Relaxed crystal structures

Cu3In2GaSe6 (C2), relaxed in HSE06:
{"group": "C2", "cell": {"a": 8.163, "b": 11.487, "c": 12.916, "beta": 108.42}, "sites": [["Cu", "2a", 0, 0, 0], ["Cu", "2b", 0, 0.2509, 0.5], ["Cu", "4c", 0.1665, 0.5021, 0.3291], ["Cu", "4c", 0.1714, 0.7517, 0.8408], ["In", "2a", 0, 0.501, 0], ["In", "2b", 0, 0.752, 0.5], ["In", "4c", 0.1663, 1.0016, 0.3293], ["Ga", "4c", 0.1657, 0.2508, 0.8319], ["Se", "4c", 0.0759, 0.629, 0.6776], ["Se", "4c", 0.0806, 0.8687, 0.1574], ["Se", "4c", 0.0852, 0.3695, 0.1732], ["Se", "4c", 0.0939, 0.1319, 0.6672], ["Se", "4c", 0.235, 0.38, 0.4921], ["Se", "4c", 0.2352, 0.1301, -0.0048]]}

Cu3In2GaSe6 (C2), relaxed in HSEsol:
{"group": "C2", "cell": {"a": 8.054, "b": 11.373, "c": 12.742, "beta": 108.42}, "sites": [["Cu", "2a", 0, 0, 0], ["Cu", "2b", 0, 0.2506, 0.5], ["Cu", "4c", 0.1663, 0.502, 0.3291], ["Cu", "4c", 0.1717, 0.7517, 0.841], ["In", "2a", 0, 0.501, 0], ["In", "2b", 0, 0.752, 0.5], ["In", "4c", 0.1659, 0.0014, 0.3295], ["Ga", "4c", 0.1661, 0.2507, 0.8319], ["Se", "4c", 0.0754, 0.6289, 0.6786], ["Se", "4c", 0.0787, 0.8687, 0.1565], ["Se", "4c", 0.0865, 0.3693, 0.174], ["Se", "4c", 0.0953, 0.1318, 0.6663], ["Se", "4c", 0.2329, 0.3798, 0.4911], ["Se", "4c", 0.2342, 0.13, 0.9959]]}
